Relaxed crystal structures

MoGa2Si (P4/mmm), relaxed in r2SCAN:
{"group": "P4/mmm", "cell": {"a": 4.772, "c": 5.22}, "sites": [["Mo", "2e", 0, 0.5, 0.5], ["Ga", "2f", 0, 0.5, 0], ["Ga", "2g", 0, 0, 0.2537], ["Si", "2h", 0.5, 0.5, 0.262]]}

MoGa2Si (P21/c), relaxed in r2SCAN:
{"group": "P2_1/n", "cell": {"a": 6.568, "b": 6.583, "c": 6.816, "beta": 87.44}, "sites": [["Mo", "4e", 0.3544, 0.3541, 0.0112], ["Ga", "2c", 0, 0.5, 0], ["Ga", "2b", 0.5, 0, 0], ["Si", "4e", 0.1645, 0.1705, 0.2739], ["Ga", "4e", 0.1624, 0.1532, 0.7612]]}

MoGaSi2 (P42/mnm), relaxed in r2SCAN:
{"group": "P4_2/mnm", "cell": {"a": 6.651, "c": 6.353}, "sites": [["Mo", "4f", 0.1589, 0.1589, 0], ["Ga", "4c", 0, 0.5, 0], ["Si", "8j", 0.3482, 0.3482, 0.2687]]}

MoGa2Si (P4/nmm), relaxed in r2SCAN:
{"group": "P4/nmm", "origin": 2, "cell": {"a": 6.2, "c": 36.322}, "sites": [["Mo", "2a", 0.75, 0.25, 0], ["Mo", "2c", 0.25, 0.25, 0], ["Si", "8j", -0.0001, -0.0001, 0.0367], ["Si", "2c", 0.25, 0.25, 0.0733], ["Si", "2c", 0.25, 0.25, 0.9269], ["Si", "4f", 0.75, 0.25, 0.074], ["Mo", "8j", -0.0002, -0.0002, 0.1086], ["Si", "2c", 0.25, 0.25, 0.1475], ["Si", "2c", 0.25, 0.25, 0.854], ["Ga", "4f", 0.75, 0.25, 0.1507], ["Ga", "8j", -0.0009, -0.0009, 0.1917], ["Ga", "8j", -0.0015, -0.0015, 0.2689], ["Ga", "8j", 0.0004, 0.0004, 0.346], ["Ga", "8j", 0.0002, 0.0002, 0.4231], ["Ga", "4e", 0, 0, 0.5], ["Mo", "2c", 0.25, 0.25, 0.2315], ["Mo", "2c", 0.25, 0.25, 0.6926], ["Mo", "2c", 0.25, 0.25, 0.3844], ["Mo", "2c", 0.25, 0.25, 0.5386]]}

MoGa2Si (C2/c), relaxed in r2SCAN:
{"group": "C2/c", "cell": {"a": 5.837, "b": 83.519, "c": 5.855, "beta": 91.07}, "sites": [["Mo", "4e", 0, 0.0066, 0.25], ["Mo", "4e", 0.5, 0.0203, 0.25], ["Mo", "4e", 0.5, 0.0342, 0.75], ["Mo", "4e", 0, 0.0478, 0.75], ["Mo", "4e", 0, 0.0606, 0.25], ["Mo", "4e", 0.5, 0.0926, 0.75], ["Mo", "4e", 0, 0.1279, 0.25], ["Mo", "4e", 0.5, 0.1628, 0.75], ["Mo", "4e", 0, 0.1977, 0.25], ["Mo", "4e", 0.5, 0.2326, 0.75], ["Si", "8f", 0.3431, 0.0071, 0.5964], ["Si", "8f", 0.8484, 0.0213, 0.5877], ["Si", "8f", 0.8293, 0.0355, 0.097], ["Si", "8f", 0.3461, 0.0501, 0.0657], ["Si", "8f", 0.2882, 0.0687, 0.5708], ["Ga", "8f", 0.8118, 0.0799, 0.5124], ["Ga", "8f", 0.2642, 0.1116, -0.0035], ["Ga", "8f", 0.2463, 0.1092, 0.49], ["Ga", "8f", 0.2473, 0.1456, 0.001], ["Ga", "8f", 0.2509, 0.1451, 0.5017], ["Ga", "8f", 0.2506, 0.1803, -0.0004], ["Ga", "8f", 0.2496, 0.1802, 0.4997], ["Ga", "8f", 0.2499, 0.2151, 0.0002], ["Ga", "8f", 0.2501, 0.2151, 0.5], ["Ga", "4c", 0.25, 0.25, 0], ["Ga", "4d", 0.25, 0.25, 0.5]]}

MoGa2Si (C2/c), relaxed in r2SCAN:
{"group": "C2/c", "cell": {"a": 5.872, "b": 80.711, "c": 5.9, "beta": 91.27}, "sites": [["Mo", "4e", 0, 0.007, 0.25], ["Mo", "4e", 0.5, 0.0211, 0.25], ["Mo", "4e", 0.5, 0.0353, 0.75], ["Mo", "4e", 0, 0.049, 0.75], ["Mo", "4e", 0, 0.0634, 0.25], ["Mo", "4e", 0.5, 0.0785, 0.25], ["Mo", "4e", 0, 0.1247, 0.25], ["Mo", "4e", 0.5, 0.1602, 0.75], ["Mo", "4e", 0, 0.1961, 0.25], ["Mo", "4e", 0.5, 0.232, 0.75], ["Si", "8f", 0.3423, 0.0073, 0.5928], ["Si", "8f", 0.844, 0.0216, 0.5896], ["Si", "8f", 0.8367, 0.0362, 0.0967], ["Si", "8f", 0.3454, 0.0508, 0.0822], ["Si", "8f", 0.3169, 0.0655, 0.5744], ["Ga", "8f", 0.8152, 0.0807, 0.5901], ["Ga", "8f", 0.8369, 0.0969, 0.0501], ["Ga", "8f", 0.3308, 0.1086, 0.0795], ["Ga", "8f", 0.2456, 0.1425, -0.0017], ["Ga", "8f", 0.248, 0.1417, 0.508], ["Ga", "8f", 0.2513, 0.1783, -0.0003], ["Ga", "8f", 0.249, 0.178, 0.4988], ["Ga", "8f", 0.2494, 0.2142, 0.0004], ["Ga", "8f", 0.2501, 0.214, 0.5004], ["Ga", "4c", 0.25, 0.25, 0], ["Ga", "4d", 0.25, 0.25, 0.5]]}

MoGa2Si (P4/nmm), relaxed in r2SCAN:
{"group": "P4/nmm", "origin": 2, "cell": {"a": 3.221, "c": 117.592}, "sites": [["Si", "2c", 0.25, 0.25, 0.0057], ["Mo", "2c", 0.75, 0.75, 0.0166], ["Si", "2c", 0.25, 0.25, 0.0275], ["Si", "2c", 0.75, 0.75, 0.0389], ["Mo", "2c", 0.25, 0.25, 0.0498], ["Si", "2c", 0.75, 0.75, 0.0608], ["Si", "2c", 0.25, 0.25, 0.0721], ["Mo", "2c", 0.75, 0.75, 0.083], ["Si", "2c", 0.25, 0.25, 0.094], ["Si", "2c", 0.75, 0.75, 0.1054], ["Mo", "2c", 0.25, 0.25, 0.1161], ["Si", "2c", 0.75, 0.75, 0.1274], ["Si", "2c", 0.25, 0.25, 0.1387], ["Mo", "2c", 0.75, 0.75, 0.1493], ["Si", "2c", 0.25, 0.25, 0.1609], ["Ga", "2c", 0.75, 0.75, 0.1726], ["Mo", "2c", 0.25, 0.25, 0.1844], ["Ga", "2c", 0.75, 0.75, 0.1966], ["Ga", "2c", 0.25, 0.25, 0.2094], ["Mo", "2c", 0.75, 0.75, 0.2217], ["Ga", "2c", 0.25, 0.25, 0.2337], ["Ga", "2c", 0.75, 0.75, 0.2467], ["Mo", "2c", 0.25, 0.25, 0.2588], ["Ga", "2c", 0.75, 0.75, 0.2709], ["Ga", "2c", 0.25, 0.25, 0.2839], ["Mo", "2c", 0.75, 0.75, 0.296], ["Ga", "2c", 0.25, 0.25, 0.308], ["Ga", "2c", 0.75, 0.75, 0.3205], ["Mo", "2c", 0.25, 0.25, 0.3332], ["Ga", "2c", 0.75, 0.75, 0.3437], ["Ga", "2c", 0.25, 0.25, 0.3569], ["Ga", "2c", 0.75, 0.75, 0.3706], ["Ga", "2c", 0.25, 0.25, 0.3859], ["Ga", "2c", 0.75, 0.75, 0.4019], ["Ga", "2c", 0.25, 0.25, 0.417], ["Ga", "2c", 0.75, 0.75, 0.432], ["Ga", "2c", 0.25, 0.25, 0.4473], ["Ga", "2c", 0.75, 0.75, 0.4624], ["Ga", "2c", 0.25, 0.25, 0.4774], ["Ga", "2c", 0.75, 0.75, 0.4924]]}

MoGa4 (Cmmm), relaxed in r2SCAN:
{"group": "Cmmm", "cell": {"a": 3.935, "b": 9.369, "c": 4.823}, "sites": [["Mo", "2a", 0, 0, 0], ["Ga", "4j", 0, 0.135, 0.5], ["Ga", "4i", 0, 0.3245, 0]]}

MoGa2Si (I-4), relaxed in r2SCAN:
{"group": "I-4", "cell": {"a": 5.855, "c": 80.786}, "sites": [["Mo", "2a", 0, 0, 0], ["Mo", "4f", 0.5, 0, 0.0149], ["Mo", "4e", 0.5, 0.5, 0.0305], ["Mo", "4f", 0, 0.5, 0.045], ["Mo", "4e", 0, 0, 0.058], ["Mo", "4f", 0.5, 0, 0.0719], ["Mo", "4f", 0, 0.5, 0.1052], ["Mo", "4f", 0.5, 0, 0.1417], ["Mo", "4f", 0, 0.5, 0.1779], ["Mo", "4f", 0.5, 0, 0.214], ["Mo", "2c", 0, 0.5, 0.25], ["Si", "8g", 0.2243, 0.3509, 0.0094], ["Si", "8g", 0.1476, 0.8084, 0.0264], ["Si", "8g", 0.3254, 0.145, 0.0418], ["Si", "8g", 0.3434, 0.6773, 0.0566], ["Si", "8g", 0.1702, 0.3409, 0.0723], ["Ga", "8g", 0.1692, 0.8296, 0.0881], ["Ga", "8g", 0.387, 0.2547, 0.0977], ["Ga", "8g", 0.2224, 0.2597, 0.1268], ["Ga", "8g", 0.2533, 0.7452, 0.1239], ["Ga", "8g", 0.2551, 0.2479, 0.1607], ["Ga", "8g", 0.2504, 0.7488, 0.1601], ["Ga", "8g", 0.2484, 0.2512, 0.1964], ["Ga", "8g", 0.2502, 0.7501, 0.1961], ["Ga", "8g", 0.2505, 0.2495, 0.2321], ["Ga", "8g", 0.25, 0.7499, 0.232]]}

MoGa2Si (C2), relaxed in r2SCAN:
{"group": "C2", "cell": {"a": 4.755, "b": 8.164, "c": 65.104, "beta": 91.54}, "sites": [["Mo", "4c", 0.2489, -0.007, 0.017], ["Si", "4c", 0.2474, 0.3252, 0.0167], ["Ga", "4c", 0.2559, 0.6616, 0.0167], ["Mo", "4c", 0.5195, 0.2493, 0.0505], ["Si", "4c", 0.5156, 0.5841, 0.0502], ["Ga", "4c", 0.5208, 0.9105, 0.0503], ["Mo", "4c", 0.2827, 0.4958, 0.084], ["Si", "4c", 0.2829, 0.8317, 0.0837], ["Ga", "4c", 0.2821, 0.1571, 0.0837], ["Mo", "4c", 0.5453, 0.7467, 0.1172], ["Si", "4c", 0.5445, 0.083, 0.1172], ["Ga", "4c", 0.5456, 0.4072, 0.1172], ["Mo", "4c", 0.3079, -0.0038, 0.1507], ["Si", "4c", 0.3075, 0.3324, 0.1507], ["Ga", "4c", 0.3077, 0.657, 0.1506], ["Mo", "4c", 0.57, 0.2462, 0.184], ["Si", "4c", 0.5693, 0.5822, 0.1841], ["Ga", "4c", 0.5698, 0.9067, 0.1841], ["Mo", "4c", 0.3325, 0.4964, 0.2176], ["Si", "4c", 0.3302, 0.8327, 0.2175], ["Ga", "4c", 0.3324, 0.1569, 0.2174], ["Mo", "4c", 0.5946, 0.7455, 0.2506], ["Si", "4c", 0.5922, 0.0817, 0.2509], ["Ga", "4c", 0.5929, 0.4064, 0.2512], ["Mo", "4c", 0.3547, 0, 0.2845], ["Si", "4c", 0.3448, 0.3362, 0.2847], ["Ga", "4c", 0.3539, 0.6615, 0.2841], ["Mo", "4c", 0.6071, 0.2475, 0.3165], ["Si", "4c", 0.597, 0.5731, 0.3176], ["Ga", "4c", 0.6145, 0.9126, 0.3201], ["Ga", "4c", 0.2775, 0.8689, 0.3526], ["Ga", "4c", 0.3454, 0.1825, 0.3514], ["Ga", "4c", 0.6847, 0.8915, 0.3799], ["Ga", "4c", 0.7116, 0.1995, 0.3893], ["Ga", "4c", 0.2168, 0.8898, 0.4225], ["Ga", "4c", 0.2356, 0.1972, 0.4124], ["Ga", "4c", 0.7211, 0.8897, 0.445], ["Ga", "4c", 0.7387, 0.196, 0.4558], ["Ga", "4c", 0.2452, 0.8899, 0.4888], ["Ga", "4c", 0.247, 0.197, 0.4779]]}

MoGa2Si (P1), relaxed in r2SCAN:
{"group": "P1", "cell": {"a": 4.763, "b": 4.763, "c": 8.968, "alpha": 82.45, "beta": 97.57, "gamma": 119.81}, "sites": [["Mo", "1a", 0, 0, 0], ["Si", "1a", 0.3404, 0.6708, 0.0112], ["Ga", "1a", 0.675, 0.3402, 0.0048], ["Mo", "1a", 0.5437, 0.9548, 0.246], ["Si", "1a", 0.8784, 0.6201, 0.252], ["Si", "1a", 0.2125, 0.2952, 0.2515], ["Mo", "1a", 0.5846, 0.4109, 0.5021], ["Ga", "1a", 0.9174, 0.0839, 0.4941], ["Ga", "1a", 0.2518, 0.7488, 0.4949], ["Ga", "1a", 0.9663, 0.717, 0.7485], ["Ga", "1a", 0.6297, 0.0484, 0.7526], ["Ga", "1a", 0.296, 0.3823, 0.7511]]}

MoGa2Si (Cmcm), relaxed in r2SCAN:
{"group": "Cmcm", "cell": {"a": 3.489, "b": 18.779, "c": 11.623}, "sites": [["Mo", "4c", 0, 0.1891, 0.25], ["Mo", "8f", 0, 0.3371, 0.1111], ["Ga", "4c", 0, 0.049, 0.25], ["Ga", "4c", 0, 0.4488, 0.25], ["Ga", "8f", 0, 0.056, 0.5617], ["Ga", "8f", 0, 0.3755, 0.6128], ["Si", "4c", 0, 0.7869, 0.25], ["Si", "8f", 0, 0.2091, 0.0317]]}

MoGa2Si (Cmcm), relaxed in r2SCAN:
{"group": "Cmcm", "cell": {"a": 3.482, "b": 19.131, "c": 11.65}, "sites": [["Mo", "4c", 0, 0.1923, 0.25], ["Mo", "8f", 0, 0.3447, 0.1111], ["Ga", "4c", 0, 0.0547, 0.25], ["Ga", "4c", 0, 0.4534, 0.25], ["Ga", "8f", 0, 0.0539, 0.5593], ["Si", "8f", 0, 0.3662, 0.6157], ["Si", "4c", 0, 0.7961, 0.25], ["Ga", "8f", 0, 0.2095, 0.0305]]}
